Relaxed point defects in CaTe4Sn2Li2 (R-3m)

Each is one defect in a periodic cell, named by the atoms that it adds and removes. Nearby atoms may have rearranged, and its site needn't be the most stable one. Unless it was free, the lattice is the bulk crystal's, which may come from another functional.

One interstitial H atom (Ca7HLi14Sn14Te28, charge +1), loosely relaxed in r2SCAN:
64
Lattice="-11.3936 3.9468 0 -2.2787 11.8405 0 0 -5.2625 -14.8931" pbc="T T T"
Ca -2.284 -1.345 -14.851
Ca -9.137 2.631 -14.89
Ca -4.708 2.659 -14.852
Ca -11.247 6.608 -14.856
Te -9.111 0.008 -13.07
Te -4.551 0.017 -13.067
Te -2.275 3.911 -13.136
Te -11.385 3.961 -13.073
Te -4.534 7.889 -13.057
Te -6.887 3.982 -13.044
Te -9.064 7.934 -13.047
Sn -11.383 1.306 -11.204
Sn -6.845 1.327 -11.204
Sn -2.283 1.315 -11.223
Sn -9.15 5.266 -11.192
Sn -4.582 5.271 -11.183
Sn -11.373 9.228 -11.196
Sn -6.803 9.236 -11.211
Te -4.561 2.62 -9.357
Te -9.131 10.503 -9.364
Te -2.273 -1.308 -9.344
Te -9.099 2.632 -9.328
Te -11.406 6.572 -9.339
Te -6.824 6.574 -9.344
Te -2.277 6.569 -9.341
Li -4.558 -0.01 -8.417
Li -11.385 3.939 -8.414
Li -6.811 3.948 -8.424
Li -2.288 3.938 -8.396
Li -9.132 7.885 -8.431
Li -4.542 7.902 -8.405
Li -11.393 11.837 -8.398
Li -2.292 -1.292 -6.533
Li -9.131 2.637 -6.524
Li -4.541 2.638 -6.542
Li -11.424 6.595 -6.534
Li -6.816 6.61 -6.538
Li -2.272 6.589 -6.506
Li -9.116 10.558 -6.548
Te -4.56 0.018 -5.579
Te -11.392 3.954 -5.576
Te -6.818 3.985 -5.572
Te -2.285 3.957 -5.572
Te -9.14 7.927 -5.581
Te -4.547 7.919 -5.571
Te -11.38 11.863 -5.563
Sn -4.742 5.215 -3.792
Sn -11.211 9.154 -3.807
Sn -2.279 9.314 -3.766
Sn -6.829 1.267 -3.691
Sn -2.326 1.382 -3.713
Sn -6.751 9.247 -3.702
Sn -9.165 5.248 -3.639
Te -9.116 2.631 -1.855
Te -4.558 2.64 -1.853
Te -11.397 6.577 -1.859
Te -6.882 6.567 -1.865
Te -9.083 10.52 -1.868
Te -2.297 6.624 -1.756
Te -4.57 10.513 -1.848
H -2.284 7.716 -0.352
Ca -11.386 3.946 -0.006
Ca -6.831 3.959 -0.001
Ca -6.82 11.857 -0.002

One interstitial H atom (Ca7HLi14Sn14Te28, charge -1), relaxed in r2SCAN:
64
Lattice="-11.3936 3.9468 0 -2.2787 11.8405 0 0 -5.2625 -14.8931" pbc="T T T"
Ca -9.115 2.626 -14.856
Ca -6.672 -1.396 -14.813
Ca -2.437 -1.417 -14.808
Ca -6.842 6.761 -14.811
H -4.547 -2.634 -13.897
Te -9.011 -0.028 -13.079
Te -11.454 3.882 -13.073
Te -2.257 3.942 -13.074
Te -6.861 4.039 -13.071
Te -4.558 0.286 -12.995
Te -4.295 7.745 -13.017
Te -9.361 7.764 -13.001
Sn -4.549 -2.637 -11.952
Sn -2.212 1.324 -11.154
Sn -4.575 5.201 -11.151
Sn -11.378 1.339 -11.134
Sn -6.869 1.324 -11.131
Sn -9.101 5.238 -11.128
Sn -11.422 9.254 -11.144
Te -2.203 -1.308 -9.36
Te -6.861 6.502 -9.354
Te -4.54 2.584 -9.272
Te -11.37 6.596 -9.263
Te -2.333 6.564 -9.277
Te -9.168 10.558 -9.346
Te -9.113 2.615 -9.24
Li -4.541 -0.097 -8.466
Li -4.638 7.918 -8.457
Li -11.395 3.945 -8.364
Li -6.818 3.94 -8.366
Li -2.271 3.936 -8.359
Li -9.051 7.934 -8.437
Li -11.411 11.805 -8.367
Li -2.239 -1.286 -6.56
Li -9.113 2.625 -6.464
Li -4.554 2.625 -6.474
Li -11.371 6.6 -6.471
Li -6.857 6.563 -6.546
Li -2.329 6.597 -6.491
Li -9.15 10.56 -6.541
Te -4.543 -0.026 -5.593
Te -9.093 7.928 -5.551
Te -4.588 7.943 -5.582
Te -11.369 3.95 -5.533
Te -6.843 3.953 -5.543
Te -2.27 3.969 -5.546
Te -11.447 11.836 -5.536
Sn -6.844 1.282 -3.724
Sn -2.255 1.314 -3.723
Sn -9.095 5.276 -3.651
Sn -4.586 5.283 -3.723
Sn -11.393 9.212 -3.651
Sn -6.839 9.222 -3.691
Sn -2.294 9.213 -3.67
Te -4.569 2.621 -1.996
Te -9.045 2.589 -1.845
Te -6.837 6.547 -1.808
Te -2.35 6.514 -1.829
Te -11.43 6.583 -1.808
Te -9.103 10.535 -1.805
Te -4.582 10.602 -1.825
Ca -11.276 3.907 -0.018
Ca -4.583 8.009 -0.012
Ca -11.474 11.755 -0.02

One interstitial H atom (Ca7HLi14Sn14Te28, atomic moments summing to 0.6 μB), relaxed in r2SCAN:
64
Lattice="-11.3936 3.9468 0 -2.2787 11.8405 0 0 -5.2625 -14.8931" pbc="T T T"
Te -9.109 0.018 -13.067
Te -4.539 0.015 -13.083
Te -11.396 3.959 -13.081
Te -6.807 3.956 -13.072
Te -9.125 7.905 -13.069
Te -4.557 7.906 -13.069
Te -2.27 4.043 -12.968
Sn -11.391 1.327 -11.222
Sn -6.825 1.332 -11.223
Sn -2.278 1.303 -11.198
Sn -9.105 5.281 -11.228
Sn -4.541 5.301 -11.181
Sn -11.404 9.249 -11.177
Sn -6.854 9.213 -11.221
Te -2.281 -1.311 -9.352
Te -9.115 2.624 -9.361
Te -4.558 2.622 -9.354
Te -11.393 6.568 -9.35
Te -6.849 6.584 -9.341
Te -2.28 6.598 -9.314
Te -9.099 10.533 -9.336
Li -4.551 0.001 -8.395
Li -11.389 3.937 -8.406
Li -6.838 3.945 -8.417
Li -2.275 3.941 -8.426
Li -9.115 7.897 -8.408
Li -4.568 7.899 -8.393
Li -11.376 11.844 -8.395
Li -2.282 -1.299 -6.522
Li -9.124 2.639 -6.533
Li -4.576 2.635 -6.534
Li -11.383 6.581 -6.534
Li -6.836 6.584 -6.523
Li -2.283 6.59 -6.5
Li -9.111 10.534 -6.514
Te -4.553 0.013 -5.568
Te -2.278 3.935 -5.61
Te -11.393 3.953 -5.575
Te -6.852 3.951 -5.592
Te -9.102 7.9 -5.587
Te -4.559 7.911 -5.572
Te -11.392 11.856 -5.575
Sn -4.55 5.225 -3.751
Sn -6.848 1.305 -3.704
Sn -2.282 1.309 -3.708
Sn -9.097 5.266 -3.713
Sn -11.404 9.171 -3.749
Sn -6.847 9.201 -3.7
Sn -2.278 9.232 -3.73
Te -2.287 6.487 -1.96
Te -4.563 2.622 -1.858
Te -11.394 6.579 -1.863
Te -6.831 6.573 -1.857
Te -9.14 10.518 -1.857
Te -9.128 2.626 -1.849
Te -4.561 10.52 -1.849
H -2.282 7.95 -0.086
Ca -2.283 3.932 -0.013
Ca -11.392 3.962 -0.024
Ca -6.831 3.952 -0.015
Ca -9.111 7.902 -0.017
Ca -4.516 7.899 -0.018
Ca -11.434 11.842 -0.014
Ca -6.847 11.84 -0.015
